Relaxed crystal structures

Ba2S3 (I41md), relaxed in vdW-DF-cx:
{"group": "I4_1md", "cell": {"a": 5.878, "c": 16.01}, "sites": [["Ba", "4a", 0, 0, 0], ["Ba", "4a", 0, 0, 0.3988], ["S", "4a", 0, 0, 0.1973], ["S", "8b", 0, 0.3192, 0.8355]]}
